Relaxed point defects in Ba3GeO (Pnma)

Each is one defect in a periodic cell, named by the atoms that it adds and removes. Nearby atoms may have rearranged, and its site needn't be the most stable one. Unless it was free, the lattice is the bulk crystal's, which may come from another functional.

Ba in place of one O atom (Ba37Ge12O11, charge +1, atomic moments summing to 0.5 μB), loosely relaxed in r2SCAN+rVV10:
60
Lattice="7.5801 0 -7.5114 0 -10.7049 0 -7.5801 0 -15.0228" pbc="T T T"
Ba -0.021 -7.713 -21.637
Ba -1.573 -4.676 -20.325
Ba -1.618 -0.516 -19.898
Ge 0.504 -2.697 -18.803
Ge -0.393 -8.016 -18.434
Ba -4.04 -2.733 -18.126
Ba 1.595 -10.314 -17.201
Ba 1.58 -5.737 -17.194
Ba -2.32 -5.854 -16.515
Ba -2.304 -10.293 -16.425
Ba -0.111 -2.71 -15.59
Ge 3.479 -8.036 -15.174
Ge -4.413 -8.213 -15.095
O -7.575 -5.356 -15.023
O -0.018 -5.362 -15.035
O -0.018 -0.005 -15.049
Ge -3.374 -2.802 -14.94
Ba 0.183 -8.014 -14.541
Ba 2.201 -4.891 -13.458
Ba 2.175 -0.44 -13.489
Ba -5.301 -4.875 -13.421
Ba -5.055 -0.618 -13.26
Ba -1.525 -4.948 -12.819
Ba -1.451 -0.412 -12.782
Ba 3.729 -7.963 -11.969
Ba -3.69 -8.048 -11.811
O 3.641 -10.628 -11.332
Ge -0.308 -8.015 -11.259
O -3.744 -5.398 -11.273
O 3.749 -5.309 -11.266
Ge 0.309 -2.691 -11.276
O -3.639 -0.079 -11.207
Ba 3.697 -2.659 -10.719
Ba -3.733 -2.744 -10.574
Ba 1.452 -10.294 -9.758
Ba 1.525 -5.761 -9.724
Ba 5.058 -10.092 -9.277
Ba -2.203 -5.826 -9.078
Ba 5.311 -5.829 -9.122
Ba -2.178 -10.259 -9.046
Ba -0.172 -2.692 -7.987
Ge 3.372 -7.901 -7.602
O 0.017 -10.698 -7.49
O 0.019 -5.346 -7.506
Ba 7.578 -0.008 -7.513
Ge -3.477 -2.669 -7.363
Ge 4.425 -2.492 -7.44
Ba 0.109 -7.996 -6.944
Ba 2.302 -0.417 -6.11
Ba 2.321 -4.849 -6.024
Ba -1.57 -4.971 -5.34
Ba -1.584 -0.393 -5.332
Ba 4.039 -7.977 -4.414
Ge 0.401 -2.693 -4.109
O 3.792 -5.353 -3.76
O 3.789 0 -3.76
Ge -0.502 -8.015 -3.732
Ba 1.621 -10.198 -2.635
Ba 1.579 -6.028 -2.214
Ba 0.028 -3.005 -0.912

Ba in place of one O atom (Ba37Ge12O11, charge -1, atomic moments summing to 0.5 μB), relaxed in r2SCAN+rVV10:
60
Lattice="7.5801 0 -7.5114 0 -10.7049 0 -7.5801 0 -15.0228" pbc="T T T"
Ba -0.013 -0.022 -22.518
Ba 0.057 -7.76 -21.606
Ba -1.574 -4.7 -20.341
Ba -1.597 -0.602 -19.935
O -3.79 -5.36 -18.776
O -3.797 -0.005 -18.768
Ge 0.533 -2.79 -18.713
Ge -0.353 -8.039 -18.405
Ba -4.103 -2.711 -18.113
Ba 1.588 -10.368 -17.221
Ba 1.595 -5.752 -17.203
Ba -2.241 -5.775 -16.57
Ba -2.296 -10.305 -16.453
Ba -0.09 -2.705 -15.538
Ge 3.508 -8.062 -15.156
Ge -4.234 -8.104 -15.062
O -7.578 -5.366 -15.018
O 0.037 -5.367 -15.007
O -0.012 -0.004 -15.038
Ge -3.327 -2.848 -14.934
Ba 0.156 -8.023 -14.56
Ba 2.176 -0.42 -13.466
Ba -5.307 -4.899 -13.445
Ba 2.204 -4.884 -13.433
Ba -5.074 -0.678 -13.34
Ba -1.526 -4.988 -12.819
Ba -1.496 -0.413 -12.799
Ba 3.739 -7.969 -11.916
Ba -3.692 -8.072 -11.823
O 3.667 -10.628 -11.311
Ge -0.287 -8.034 -11.253
O -3.738 -5.412 -11.277
Ge 0.293 -2.686 -11.274
O 3.745 -5.312 -11.249
O -3.664 -0.094 -11.214
Ba 3.702 -2.65 -10.698
Ba -3.735 -2.753 -10.611
Ba 1.497 -10.31 -9.727
Ba 1.529 -5.732 -9.71
Ba 5.069 -10.042 -9.179
Ba -2.175 -10.306 -9.057
Ba -2.199 -5.834 -9.094
Ba 5.313 -5.829 -9.083
Ba -0.156 -2.698 -7.967
Ge 3.326 -7.868 -7.594
O -0.032 -5.352 -7.521
Ge 4.251 -2.605 -7.455
O 0.014 -0.01 -7.488
Ge -3.504 -2.658 -7.37
Ba 0.093 -8.015 -6.99
Ba 2.292 -0.411 -6.063
Ba 2.25 -4.941 -5.961
Ba -1.59 -4.972 -5.324
Ba -1.586 -0.351 -5.302
Ba 4.097 -8.014 -4.415
Ge 0.352 -2.683 -4.123
Ge -0.52 -7.937 -3.812
Ba 1.591 -10.13 -2.56
Ba 1.582 -6.028 -2.187
Ba -0.049 -2.974 -0.925

Ba in place of one Ge atom (Ba37Ge11O12, charge +2, atomic moments summing to 0.7 μB), relaxed in r2SCAN+rVV10:
60
Lattice="7.5801 0 -7.5114 0 -10.7049 0 -7.5801 0 -15.0228" pbc="T T T"
Ba 0.128 -8 -21.959
Ba -1.668 -0.433 -20.453
Ba -1.604 -4.901 -20.373
Ge 0.213 -2.643 -18.857
Ge -0.228 -7.992 -18.698
Ba -3.915 -2.651 -18.232
Ba 1.522 -10.465 -17.289
Ba 1.509 -5.659 -17.238
Ba -2.128 -10.212 -16.743
Ba -2.234 -5.745 -16.626
Ba -0.193 -2.675 -15.608
Ge -3.988 -8.033 -15.055
O -7.556 -10.686 -15.033
O 0.018 -10.664 -15.036
O -7.566 -5.342 -15.026
O -0.049 -5.305 -14.999
Ge -3.576 -2.657 -14.978
Ba -0.069 -7.99 -14.396
Ba -5.393 -4.931 -13.467
Ba -5.465 -0.399 -13.454
Ba 2.142 -4.819 -13.392
Ba 1.954 -0.577 -13.206
Ba -1.825 -0.382 -13.112
Ba -1.662 -4.868 -12.866
Ba -3.765 -8.01 -11.787
Ba 3.855 -7.992 -11.561
O -3.83 -10.693 -11.28
O -3.817 -5.298 -11.273
O 3.756 -5.301 -11.24
Ge 0.107 -2.582 -11.243
O 3.784 -0.015 -11.234
Ge -0.323 -8.042 -11.101
Ba -4.018 -2.673 -10.732
Ba 3.729 -2.667 -10.628
Ba 1.587 -5.71 -9.668
Ba -1.732 -0.097 -9.563
Ba 1.769 -10.244 -9.54
Ba -2.13 -5.589 -9.176
Ba 5.528 -10.298 -9.139
Ba 5.431 -5.701 -9.085
Ba -0.015 -2.705 -7.902
Ba -3.605 -8.599 -7.59
Ge 3.591 -8.019 -7.646
O 0.014 -10.698 -7.485
O 0.024 -5.329 -7.518
Ge -3.524 -2.531 -7.461
Ge 4.043 -2.645 -7.398
Ba 0.202 -8.019 -6.958
Ba 2.21 -4.939 -5.899
Ba 2.134 -0.408 -5.854
Ba -1.622 -4.987 -5.318
Ba -1.628 -0.447 -5.338
Ba 3.939 -8.003 -4.381
O 3.796 -10.662 -3.775
O 3.793 -5.351 -3.768
Ge 0.245 -2.693 -3.82
Ge -0.286 -8.021 -3.697
Ba 1.668 -10.229 -2.15
Ba 1.602 -5.78 -2.198
Ba -0.06 -2.678 -0.577

Ba in place of one Ge atom (Ba37Ge11O12, charge +4), relaxed in r2SCAN+rVV10:
60
Lattice="7.5801 0 -7.5114 0 -10.7049 0 -7.5801 0 -15.0228" pbc="T T T"
Ba -0.008 -8.033 -21.984
Ba -1.667 -4.882 -20.413
Ba -1.647 -0.463 -20.405
Ge 0.112 -2.687 -18.795
Ge -0.204 -8.004 -18.737
Ba -3.911 -2.674 -18.219
Ba 1.513 -10.278 -17.209
Ba 1.557 -5.636 -17.181
Ba -2.194 -10.277 -16.655
Ba -2.179 -5.809 -16.742
Ba -0.203 -2.665 -15.589
Ge -4.011 -7.995 -15.063
O -0.016 -10.685 -14.975
O -0.074 -5.38 -15.008
Ge -3.668 -2.658 -14.967
Ba -0.095 -8.028 -14.285
Ba -5.501 -5.018 -13.47
Ba 2.201 -0.546 -13.495
Ba -5.472 -0.318 -13.486
Ba -1.902 -4.864 -13.163
Ba 1.936 -4.884 -13.229
Ba -1.754 -0.466 -12.94
Ba -3.808 -8.011 -11.772
Ba 3.889 -8.083 -11.39
O 3.721 -5.389 -11.25
O -3.866 -5.317 -11.298
O 3.721 -0.081 -11.298
O -3.899 -0.015 -11.266
Ge 0.119 -2.624 -11.245
Ge -0.506 -8.015 -10.903
Ba -4.243 -2.641 -10.812
Ba 3.644 -2.721 -10.699
Ba 1.556 -10.444 -9.741
Ba -1.743 -4.96 -9.739
Ba 1.672 -5.83 -9.565
Ba -2.06 -0.05 -9.298
Ba 5.401 -10.499 -9.086
Ba 5.42 -5.651 -9.071
Ba 0.107 -2.713 -7.811
Ge 3.719 -8.062 -7.665
Ba -2.845 -7.298 -7.568
O -0.136 -5.459 -7.516
Ge -3.603 -2.98 -7.454
O 0.022 -0.078 -7.515
Ge 3.972 -2.715 -7.434
Ba 0.484 -8.124 -7.082
Ba 2.194 -0.425 -5.866
Ba 2.149 -5.011 -5.842
Ba -1.633 -0.371 -5.365
Ba -1.611 -4.879 -5.253
Ba 3.994 -8.049 -4.381
Ge -0.381 -8.022 -3.947
O 3.781 -10.682 -3.754
O 3.748 -5.388 -3.791
Ge 0.256 -2.622 -3.839
Ba 1.587 -10.196 -2.222
Ba 1.602 -5.861 -2.204
Ba 0.014 -2.686 -0.588
O -0.017 -5.364 -0.036
O -0.023 0 -0.047

Ba in place of one Ge atom (Ba37Ge11O12, charge -2, atomic moments summing to 1.5 μB), loosely relaxed in r2SCAN+rVV10:
60
Lattice="7.5801 0 -7.5114 0 -10.7049 0 -7.5801 0 -15.0228" pbc="T T T"
Ba 0.072 -8.01 -21.996
Ba -1.608 -4.925 -20.376
Ba -1.65 -0.377 -20.43
Ge 0.235 -2.654 -18.897
O -3.77 -10.685 -18.777
Ge -0.202 -8.016 -18.723
Ba -3.914 -2.653 -18.253
Ba 1.57 -5.64 -17.234
Ba 1.676 -10.367 -17.138
Ba -2.094 -10.258 -16.677
Ba -2.209 -5.761 -16.615
Ba -0.212 -2.67 -15.64
Ge -4.037 -8.04 -15.152
Ba 3.673 -8.062 -15.09
O -7.572 -10.702 -15.028
O -0.077 -5.284 -15.042
Ge -3.589 -2.66 -14.988
O -0.025 -0.05 -15.027
Ba 0.049 -8.003 -14.454
Ba -5.384 -4.938 -13.464
Ba 2.121 -4.893 -13.395
Ba -5.46 -0.421 -13.398
Ba 2.044 -0.623 -13.294
Ba -1.621 -4.89 -12.894
Ba -1.684 -0.379 -12.945
Ba -3.739 -8.021 -11.875
Ba 3.784 -8.042 -11.625
O -3.793 -5.308 -11.354
O -3.807 -0.019 -11.335
Ge -0.23 -8.007 -11.182
O 3.771 -5.307 -11.213
Ge 0.119 -2.624 -11.225
O 3.768 -0.081 -11.219
Ba -3.886 -2.672 -10.752
Ba 3.712 -2.693 -10.608
Ba 1.61 -5.739 -9.653
Ba 1.675 -10.274 -9.595
Ba -1.971 -10.465 -9.293
Ba 5.491 -10.326 -9.17
Ba -2.077 -5.679 -9.24
Ba 5.416 -5.76 -9.12
Ba -0.08 -2.68 -7.969
Ge 3.629 -8.06 -7.613
O 0.062 -5.331 -7.498
Ge -3.554 -2.679 -7.484
O 0.074 -0.02 -7.479
Ge 4.052 -2.671 -7.378
Ba 0.133 -8.017 -6.892
Ba 2.197 -4.949 -5.915
Ba 2.139 -0.416 -5.861
Ba -1.661 -4.948 -5.365
Ba -1.693 -0.405 -5.414
Ba 3.913 -8.02 -4.318
O 3.796 -5.35 -3.769
Ge 0.225 -2.679 -3.808
Ge -0.233 -8.027 -3.624
Ba 1.621 -5.74 -2.164
Ba 1.694 -10.276 -2.096
Ba -0.088 -2.683 -0.551
O 0.001 -5.345 -0.004

Ba in place of one Ge atom (Ba37Ge11O12, charge -4), relaxed in r2SCAN+rVV10:
60
Lattice="7.5801 0 -7.5114 0 -10.7049 0 -7.5801 0 -15.0228" pbc="T T T"
Ba 0.035 -8.004 -22.01
Ba -1.597 -4.919 -20.357
Ba -1.648 -0.37 -20.446
Ge 0.226 -2.631 -18.859
Ge -0.243 -7.989 -18.735
Ba -3.941 -2.65 -18.268
Ba 1.65 -10.307 -17.179
Ba 1.528 -5.646 -17.219
Ba -2.092 -10.328 -16.716
Ba -2.223 -5.71 -16.634
Ba -0.09 -2.676 -15.532
Ge -3.991 -8.032 -15.123
O -7.563 -10.7 -15.033
Ba 3.662 -8.376 -14.978
O -7.575 -5.345 -15.011
O -0.088 -5.339 -15.013
Ge -3.565 -2.681 -14.993
O -0.051 -0.026 -15.031
Ba -0.147 -8.008 -14.49
Ba -5.369 -4.993 -13.45
Ba 2.132 -5.008 -13.373
Ba -5.444 -0.403 -13.419
Ba 2.123 -0.349 -13.381
Ba -1.682 -0.41 -12.952
Ba -1.592 -4.921 -12.812
Ba -3.784 -8.043 -11.813
Ba 3.964 -7.989 -11.553
O -3.814 -0.052 -11.368
O -3.811 -5.315 -11.312
Ge 0.241 -2.575 -11.337
Ge -0.252 -7.972 -11.175
O 3.774 -5.293 -11.193
O 3.812 -0.03 -11.221
Ba 3.656 -2.656 -10.75
Ba -3.914 -2.672 -10.743
Ba 1.576 -5.712 -9.663
Ba 1.677 -10.275 -9.647
Ba -1.966 -10.467 -9.335
Ba 5.485 -10.371 -9.16
Ba -2.221 -5.804 -9.108
Ba 5.386 -5.683 -9.082
Ba -0.134 -2.678 -8.041
Ge 3.671 -8.053 -7.576
O 0.04 -5.329 -7.512
Ge -3.608 -2.684 -7.451
O 0.103 -0.034 -7.5
Ge 4.065 -2.674 -7.418
Ba 0.137 -8.027 -6.951
Ba 2.181 -4.964 -5.923
Ba 2.151 -0.393 -5.886
Ba -1.643 -4.959 -5.374
Ba -1.628 -0.36 -5.409
Ba 3.91 -8.017 -4.291
O 3.805 -10.696 -3.769
O 3.779 -5.331 -3.779
Ge 0.229 -2.666 -3.794
Ge -0.175 -8.012 -3.643
Ba 1.6 -5.729 -2.169
Ba 1.686 -10.253 -2.107
Ba -0.031 -2.686 -0.521

Ba in place of one Ge atom (Ba37Ge11O12, charge +3, atomic moments summing to 0.3 μB), relaxed in r2SCAN+rVV10:
60
Lattice="7.5801 0 -7.5114 0 -10.7049 0 -7.5801 0 -15.0228" pbc="T T T"
Ba 0.027 -8.026 -21.996
Ba -1.654 -4.89 -20.415
Ba -1.636 -0.453 -20.405
Ge 0.136 -2.696 -18.822
Ge -0.22 -8.012 -18.744
Ba -3.91 -2.671 -18.223
Ba 1.556 -10.249 -17.19
Ba 1.559 -5.656 -17.199
Ba -2.159 -10.258 -16.67
Ba -2.175 -5.811 -16.74
Ba -0.183 -2.658 -15.617
Ge -4.021 -8.012 -15.101
O 0.004 -10.668 -14.98
O -0.072 -5.361 -15.025
Ge -3.646 -2.641 -14.983
Ba -0.081 -8.008 -14.286
Ba -5.482 -4.98 -13.483
Ba 2.173 -0.537 -13.452
Ba -5.466 -0.342 -13.472
Ba 1.918 -4.855 -13.212
Ba -1.88 -4.833 -13.149
Ba -1.744 -0.456 -12.946
Ba -3.802 -8.007 -11.806
Ba 3.889 -8.082 -11.457
O 3.729 -5.39 -11.255
O -3.864 -5.289 -11.339
O 3.732 -0.081 -11.281
O -3.885 -0.024 -11.288
Ge 0.092 -2.65 -11.228
Ge -0.488 -8.04 -10.951
Ba -4.202 -2.644 -10.78
Ba 3.654 -2.723 -10.678
Ba 1.594 -10.409 -9.689
Ba -1.773 -5.095 -9.69
Ba 1.673 -5.85 -9.574
Ba -2.047 -10.699 -9.308
Ba 5.436 -10.442 -9.102
Ba 5.433 -5.693 -9.092
Ba 0.06 -2.707 -7.854
Ge 3.638 -8.076 -7.676
Ba -3.13 -7.397 -7.524
O -0.074 -5.426 -7.506
O 7.56 -5.359 -7.547
O 0.025 -0.068 -7.502
Ge -3.613 -2.956 -7.444
Ge 3.996 -2.701 -7.433
Ba 0.356 -8.09 -7.032
Ba 2.169 -4.978 -5.869
Ba 2.181 -0.424 -5.87
Ba -1.627 -0.408 -5.355
Ba -1.607 -4.901 -5.285
Ba 3.959 -8.046 -4.392
O 3.796 -10.686 -3.767
Ge -0.342 -8.057 -3.814
O 3.764 -5.381 -3.8
Ge 0.26 -2.666 -3.837
Ba 1.635 -10.229 -2.177
Ba 1.615 -5.835 -2.199
Ba -0.033 -2.686 -0.594
O -0.015 -0.002 -0.031

Ba in place of one Ge atom (Ba37Ge11O12, charge +1, atomic moments summing to 1.1 μB), relaxed in r2SCAN+rVV10:
60
Lattice="7.5801 0 -7.5114 0 -10.7049 0 -7.5801 0 -15.0228" pbc="T T T"
Ba 0.117 -8.003 -21.982
Ba -1.601 -4.903 -20.383
Ba -1.654 -0.403 -20.442
Ge 0.245 -2.633 -18.87
Ge -0.214 -8.003 -18.72
Ba -3.912 -2.654 -18.23
Ba 1.587 -10.414 -17.263
Ba 1.518 -5.638 -17.256
Ba -2.109 -10.25 -16.727
Ba -2.218 -5.733 -16.653
Ba -0.164 -2.667 -15.617
Ge -3.961 -8.029 -15.097
O -7.559 -10.691 -15.037
O 0.005 -10.692 -15.045
Ba 3.7 -8.515 -15.021
O -7.555 -5.338 -15.022
O -0.056 -5.307 -15.019
Ge -3.561 -2.666 -14.981
Ba -0.104 -7.985 -14.466
Ba -5.379 -4.934 -13.466
Ba -5.451 -0.426 -13.451
Ba 2.133 -4.845 -13.373
Ba 1.96 -0.573 -13.216
Ba -1.771 -0.415 -13.052
Ba -1.638 -4.877 -12.868
Ba -3.773 -8.028 -11.825
Ba 3.878 -8.005 -11.539
O -3.807 -0.04 -11.351
O -3.798 -5.32 -11.287
Ge -0.271 -8.011 -11.154
O 3.76 -5.301 -11.206
Ge 0.139 -2.571 -11.244
O 3.782 -0.024 -11.238
Ba -3.937 -2.669 -10.719
Ba 3.712 -2.67 -10.643
Ba 1.736 -10.253 -9.559
Ba 1.592 -5.73 -9.641
Ba -1.849 -10.558 -9.437
Ba -2.16 -5.699 -9.161
Ba 5.515 -10.315 -9.137
Ba 5.432 -5.714 -9.08
Ba -0.1 -2.696 -7.961
Ge 3.614 -8.031 -7.638
O 0.003 -5.34 -7.505
O 0.06 -0.018 -7.485
Ge 4.076 -2.651 -7.393
Ge -3.566 -2.549 -7.443
Ba 0.179 -8.032 -6.901
Ba 2.193 -4.936 -5.919
Ba 2.148 -0.424 -5.864
Ba -1.633 -0.421 -5.364
Ba -1.642 -4.971 -5.323
Ba 3.932 -8.008 -4.375
O 3.805 -10.676 -3.77
O 3.795 -5.346 -3.787
Ge 0.247 -2.69 -3.829
Ge -0.263 -8.015 -3.643
Ba 1.612 -5.763 -2.197
Ba 1.679 -10.233 -2.135
Ba -0.047 -2.675 -0.577

Ba in place of one Ge atom (Ba37Ge11O12, charge -1, atomic moments summing to 1.9 μB), relaxed in r2SCAN+rVV10:
60
Lattice="7.5801 0 -7.5114 0 -10.7049 0 -7.5801 0 -15.0228" pbc="T T T"
Ba 0.098 -8.011 -21.996
Ba -1.585 -4.932 -20.359
Ba -1.623 -0.392 -20.4
Ge 0.251 -2.664 -18.872
O -3.771 -10.683 -18.782
Ge -0.202 -8.022 -18.719
Ba -3.915 -2.658 -18.247
Ba 1.653 -10.385 -17.162
Ba 1.587 -5.634 -17.227
Ba -2.113 -10.251 -16.66
Ba -2.191 -5.778 -16.617
Ba -0.199 -2.677 -15.622
Ba 3.671 -8.059 -15.081
Ge -4.045 -8.039 -15.147
O -0.05 -5.305 -15.033
Ge -3.575 -2.667 -14.998
O -0.026 -0.045 -15.026
Ba 0.103 -8.015 -14.44
Ba -5.382 -4.932 -13.467
Ba 2.119 -4.853 -13.373
Ba -5.444 -0.429 -13.428
Ba 2.082 -0.605 -13.331
Ba -1.604 -4.898 -12.877
Ba -1.671 -0.394 -12.931
Ba -3.734 -8.025 -11.879
Ba 3.796 -8.036 -11.646
O -3.791 -5.313 -11.347
O -3.814 -0.023 -11.343
Ge -0.258 -8.006 -11.189
O 3.766 -5.311 -11.208
Ge 0.13 -2.621 -11.226
O 3.771 -0.07 -11.209
Ba -3.901 -2.674 -10.736
Ba 3.682 -2.688 -10.625
Ba 1.595 -5.745 -9.654
Ba 1.635 -10.289 -9.628
Ba -2.029 -10.457 -9.259
Ba -2.082 -5.665 -9.226
Ba 5.469 -10.313 -9.139
Ba 5.413 -5.76 -9.109
Ba -0.109 -2.676 -7.966
Ge 3.585 -8.051 -7.623
O 0.056 -5.331 -7.5
Ge -3.537 -2.673 -7.493
O 0.058 -0.011 -7.48
Ge 4.074 -2.671 -7.375
Ba 0.137 -8.018 -6.905
Ba 2.194 -4.942 -5.915
Ba 2.146 -0.408 -5.883
Ba -1.661 -4.936 -5.361
Ba -1.678 -0.397 -5.38
Ba 3.929 -8.019 -4.34
O 3.801 -5.356 -3.768
Ge 0.248 -2.676 -3.819
Ge -0.274 -8.026 -3.642
Ba 1.609 -5.752 -2.185
Ba 1.666 -10.271 -2.132
Ba -0.093 -2.685 -0.563
O 0.007 -10.701 -0.007
O 0.007 -5.347 -0.008

Ba in place of one Ge atom (Ba37Ge11O12, charge -3, atomic moments summing to 0.5 μB), relaxed in r2SCAN+rVV10:
60
Lattice="7.5801 0 -7.5114 0 -10.7049 0 -7.5801 0 -15.0228" pbc="T T T"
Ba 0.081 -8.007 -21.992
Ba -1.617 -4.927 -20.385
Ba -1.65 -0.375 -20.444
Ge 0.243 -2.668 -18.883
Ge -0.267 -7.976 -18.72
Ba -3.898 -2.649 -18.25
Ba 1.577 -10.38 -17.286
Ba 1.516 -5.616 -17.273
Ba -2.113 -10.27 -16.688
Ba -2.236 -5.727 -16.603
Ba -0.124 -2.667 -15.57
Ge -4.008 -8.045 -15.109
O -0.025 -0.026 -15.067
O -7.56 -10.701 -15.031
O -7.566 -5.345 -15.016
O -0.074 -5.314 -15.032
Ge -3.547 -2.693 -14.967
Ba 3.542 -8.346 -14.875
Ba 0.022 -7.996 -14.514
Ba -5.367 -4.964 -13.452
Ba -5.41 -0.422 -13.451
Ba 2.142 -4.937 -13.384
Ba 2.174 -0.428 -13.422
Ba -1.65 -0.371 -12.949
Ba -1.585 -4.932 -12.821
Ba -3.69 -8.034 -11.803
Ba 3.891 -7.999 -11.545
O -3.814 -0.045 -11.378
O -3.808 -5.323 -11.315
Ge 0.23 -2.554 -11.319
Ge -0.267 -7.965 -11.175
O 3.773 -5.284 -11.198
O 3.802 -0.05 -11.209
Ba -3.854 -2.677 -10.752
Ba 3.643 -2.66 -10.679
Ba 1.646 -10.26 -9.66
Ba 1.584 -5.741 -9.651
Ba -2.034 -10.465 -9.259
Ba 5.473 -10.346 -9.144
Ba -2.213 -5.779 -9.096
Ba 5.401 -5.707 -9.101
Ba -0.127 -2.684 -8.049
Ge 3.645 -8.041 -7.604
O 0.03 -5.335 -7.506
Ge -3.554 -2.729 -7.469
O 0.083 -0.042 -7.497
Ge 4.074 -2.675 -7.404
Ba 0.093 -8.035 -6.918
Ba 2.18 -4.942 -5.931
Ba 2.151 -0.413 -5.906
Ba -1.64 -0.408 -5.382
Ba -1.646 -4.917 -5.344
Ba 3.889 -8.015 -4.308
O 3.803 -10.688 -3.768
O 3.782 -5.334 -3.776
Ge 0.264 -2.675 -3.791
Ge -0.202 -8 -3.635
Ba 1.612 -5.717 -2.17
Ba 1.67 -10.268 -2.13
Ba -0.068 -2.683 -0.535

One Ge vacancy (Ba72Ge23O24, charge +2), relaxed in r2SCAN+rVV10:
119
Lattice="7.5801 10.7049 -7.5114 7.5801 -10.7049 -7.5114 -15.1602 0 -7.5114" pbc="T T T"
Ba 2.165 -0.436 -20.951
Ba -1.647 -0.432 -20.387
Ge 0.243 -2.654 -18.824
O 3.773 0.004 -18.731
Ge -0.202 2.669 -18.66
Ba -3.929 -2.692 -18.197
Ba 1.54 0.284 -17.227
Ba 9.191 0.396 -17.186
Ba -2.17 -5.793 -16.62
Ba -2.201 0.373 -16.618
Ba 5.397 0.401 -16.596
Ba -2.199 4.964 -16.626
Ba -0.154 -2.713 -15.55
Ba 7.474 -2.693 -15.572
Ge -4.039 -8.026 -15.084
Ge -3.999 2.678 -15.084
O -7.581 -5.363 -15.012
O -0.008 -5.374 -14.996
O -7.583 -0.004 -15.011
O 0.006 0 -15.014
O 7.555 -0.006 -15.028
O -7.589 5.342 -15.008
O 0.001 5.339 -15.013
O -7.584 10.694 -15.014
Ge -3.55 -2.691 -14.931
Ge 4.039 -2.646 -14.937
Ge -3.557 8.01 -14.938
Ba -0.001 2.668 -14.507
Ba 7.813 2.664 -14.454
Ba -7.476 -8.038 -14.438
Ba -7.459 2.666 -14.44
Ba -5.416 -4.939 -13.431
Ba 2.181 -4.936 -13.426
Ba -5.428 -0.433 -13.41
Ba 9.743 -0.438 -13.412
Ba -5.435 5.769 -13.406
Ba 2.088 -0.511 -13.343
Ba 2.069 5.851 -13.328
Ba -1.647 -4.966 -12.856
Ba 5.943 -4.952 -12.866
Ba -9.228 -4.933 -12.883
Ba -1.65 -0.415 -12.855
Ba -9.207 5.78 -12.851
Ba -1.663 5.755 -12.868
Ba 5.977 -0.451 -12.834
Ba -9.205 -0.431 -12.848
Ba 5.974 5.787 -12.827
Ba -3.773 -8.041 -11.861
Ba 3.913 -8.038 -11.813
Ba -3.695 2.669 -11.812
Ba 3.897 2.666 -11.814
Ba 11.52 2.669 -11.809
O 3.776 -5.357 -11.256
Ge -7.343 -2.711 -11.317
Ge 0.237 -2.698 -11.339
Ge 7.809 -2.692 -11.331
O -11.374 0.002 -11.26
O -3.795 -0.005 -11.25
O 3.773 0.019 -11.274
O 11.353 -0.009 -11.258
O -11.373 5.339 -11.26
O -3.799 5.341 -11.251
O 3.773 5.318 -11.273
O 11.351 5.345 -11.261
Ge 0.228 8.031 -11.332
O -3.805 -5.375 -11.212
Ge -7.825 2.662 -11.184
Ge -0.219 2.666 -11.242
Ge 7.285 2.674 -11.2
Ge -0.348 -8.041 -11.099
Ba -11.506 -2.673 -10.692
Ba -3.9 -2.671 -10.696
Ba 3.69 -2.69 -10.672
Ba -3.904 8.007 -10.695
Ba 3.687 8.022 -10.668
Ba 1.609 -5.768 -9.668
Ba 9.199 -5.79 -9.657
Ba -6.035 -5.645 -9.706
Ba 9.184 0.428 -9.667
Ba 9.188 4.923 -9.659
Ba -5.963 0.419 -9.648
Ba 1.617 0.417 -9.645
Ba -5.966 4.917 -9.643
Ba 1.62 4.909 -9.633
Ba -2.189 -5.782 -9.084
Ba 5.41 -5.775 -9.103
Ba -9.751 0.438 -9.11
Ba -2.172 0.425 -9.097
Ba 5.404 0.394 -9.089
Ba -2.169 4.917 -9.104
Ba 5.405 4.933 -9.087
Ba -0.116 -2.679 -8.062
Ba 7.473 -2.684 -8.069
Ba 7.457 8.02 -8.076
Ba -7.739 -2.652 -8.046
Ge 3.55 -8.034 -7.561
Ge -4.044 2.677 -7.564
Ge 3.527 2.656 -7.608
O -0.038 -5.37 -7.516
O -7.588 0.004 -7.486
O -0.016 -0.008 -7.502
O -0.012 5.338 -7.5
Ge -3.553 -2.748 -7.43
Ge 4.034 -2.694 -7.419
Ge 4.03 8.008 -7.416
Ba -7.465 2.666 -6.893
Ba 0.095 2.664 -6.915
Ba 2.156 -4.934 -5.894
Ba -5.396 -0.438 -5.92
Ba 2.163 -0.427 -5.903
Ba 2.159 5.758 -5.89
Ba -9.226 -0.407 -5.341
Ba -1.631 -0.424 -5.343
Ba 3.907 2.67 -4.342
Ge 0.24 -2.675 -3.819
O -3.802 -0.015 -3.746
Ge -0.259 2.667 -3.661
Ba 1.618 0.414 -2.154
Ba -2.167 0.414 -1.59
